Relaxed crystal structures

Sc2ON (P4/mmm), relaxed in r2SCAN:
{"group": "P4/mmm", "cell": {"a": 3.16, "c": 4.456}, "sites": [["Sc", "1a", 0, 0, 0], ["Sc", "1d", 0.5, 0.5, 0.5], ["N", "1c", 0.5, 0.5, 0], ["O", "1b", 0, 0, 0.5]]}

Sc2ON (Pmmn), relaxed in r2SCAN:
{"group": "Pmmn", "origin": 2, "cell": {"a": 3.158, "b": 4.461, "c": 6.348}, "sites": [["Sc", "2b", 0.25, 0.75, 0.1151], ["Sc", "2b", 0.25, 0.75, 0.6368], ["N", "2a", 0.25, 0.25, 0.1308], ["O", "2a", 0.25, 0.25, 0.6198]]}
